Relaxed surfaces of BiYTe (P4/nmm)

Miller indices refer to the conventional cell with roughly a = 4.3 Å, c = 9.2 Å. A slab's termination, or an adsorbate's site, needn't be the most stable one. Unless it was free, the lattice is the bulk crystal's, which may come from another functional.

A (001) slab (4 Bi, 4 Te and 4 Y atoms), relaxed in r2SCAN+rVV10:
12
Lattice="4.3597 0 0 0 4.3597 0 0 0 31.6236" pbc="T T F"
Te 3.27 3.27 7.566
Y 1.09 1.09 8.534
Bi 3.27 1.09 11.15
Bi 1.09 3.27 11.15
Y 3.27 3.27 13.803
Te 1.09 1.09 14.649
Te 3.27 3.27 16.975
Y 1.09 1.09 17.821
Bi 3.27 1.09 20.474
Bi 1.09 3.27 20.474
Y 3.27 3.27 23.09
Te 1.09 1.09 24.058

A (111) slab (10 Bi, 10 Te and 10 Y atoms), relaxed in r2SCAN+rVV10:
30
Lattice="6.1656 0 0 3.0828 9.822 0 0 0 28.2684" pbc="T T F"
Te 3.083 2.755 7.848
Y 6.166 2.002 8.148
Bi 4.611 8.793 8.154
Bi 7.72 8.793 8.154
Te 6.166 5.005 8.68
Y 3.083 5.711 9.078
Y 3.083 1.011 10.566
Te 6.166 1.832 11.048
Bi 4.628 7.9 11.102
Bi 7.704 7.9 11.102
Te 3.083 4.037 11.606
Y 6.166 4.888 11.839
Y 6.166 0.05 13.543
Te 3.083 0.899 13.746
Bi 4.618 6.919 14.134
Bi 7.713 6.919 14.134
Te 6.166 3.117 14.522
Y 3.083 3.967 14.726
Y 6.166 8.951 16.429
Te 3.083 9.801 16.662
Te 3.083 2.184 17.22
Bi 4.628 5.939 17.166
Bi 7.704 5.939 17.166
Y 6.166 3.005 17.702
Y 3.083 8.128 19.19
Te 6.166 8.833 19.589
Y 3.083 2.015 20.12
Bi 4.611 5.046 20.115
Bi 7.72 5.046 20.115
Te 6.166 1.262 20.42

A (110) slab (20 Bi, 20 Te and 20 Y atoms), relaxed in r2SCAN+rVV10:
60
Lattice="6.1656 0 0 0 18.6514 0 0 0 30.7139" pbc="T T F"
Bi 1.541 0 7.638
Bi 4.624 0 7.638
Te 0 3.472 9.24
Te 3.083 5.858 9.152
Te 0 12.793 9.152
Te 3.083 15.18 9.24
Y 3.083 2.689 9.437
Y 0 15.962 9.437
Y 0 6.477 9.618
Y 3.083 12.174 9.618
Bi 1.541 9.326 10.512
Bi 4.624 9.326 10.512
Bi 1.541 0 10.681
Bi 4.624 0 10.681
Y 0 2.617 12.303
Te 3.083 3.508 12.344
Y 3.083 6.699 12.285
Y 0 11.952 12.285
Te 0 15.143 12.344
Y 3.083 16.034 12.303
Te 0 5.775 12.448
Te 3.083 12.877 12.448
Bi 1.541 9.326 13.649
Bi 4.624 9.326 13.649
Bi 1.541 0 13.892
Bi 4.624 0 13.892
Y 3.083 2.603 15.329
Te 3.083 5.832 15.33
Te 0 12.819 15.33
Y 0 16.048 15.329
Te 0 3.493 15.384
Y 0 6.723 15.384
Y 3.083 11.929 15.384
Te 3.083 15.158 15.384
Bi 1.541 9.326 16.822
Bi 4.624 9.326 16.822
Bi 1.541 0 17.065
Bi 4.624 0 17.065
Te 3.083 3.551 18.266
Te 0 15.101 18.266
Y 0 2.627 18.429
Te 0 5.817 18.37
Y 3.083 6.708 18.411
Y 0 11.943 18.411
Te 3.083 12.834 18.37
Y 3.083 16.025 18.429
Bi 1.541 9.326 20.033
Bi 4.624 9.326 20.033
Bi 1.541 0 20.202
Bi 4.624 0 20.202
Y 3.083 2.848 21.096
Y 0 15.803 21.096
Y 0 6.637 21.277
Y 3.083 12.015 21.277
Te 3.083 5.854 21.474
Te 0 12.797 21.474
Te 0 3.467 21.562
Te 3.083 15.184 21.562
Bi 1.541 9.326 23.076
Bi 4.624 9.326 23.076

A (101) slab (8 Bi, 8 Te and 8 Y atoms), relaxed in r2SCAN+rVV10:
24
Lattice="4.3597 0 0 0 10.2945 0 0 0 30.1089" pbc="T T F"
Bi 3.27 7.216 7.593
Te 3.27 1.716 7.715
Y 1.09 0.232 9.256
Y 3.27 4.394 9.266
Bi 1.09 7.159 9.686
Te 1.09 2.906 10.804
Te 3.27 10.175 11.595
Bi 3.27 6.134 12.045
Y 3.27 2.8 13.075
Y 1.09 8.54 13.186
Bi 1.09 5.276 13.976
Te 1.09 1.094 14.6
Te 3.27 8.416 15.509
Bi 3.27 4.235 16.133
Y 3.27 0.971 16.923
Y 1.09 6.711 17.034
Bi 1.09 3.377 18.063
Te 1.09 9.63 18.514
Te 3.27 6.605 19.305
Bi 3.27 2.351 20.423
Y 1.09 5.117 20.843
Y 3.27 9.278 20.853
Te 1.09 7.795 22.394
Bi 1.09 2.295 22.516
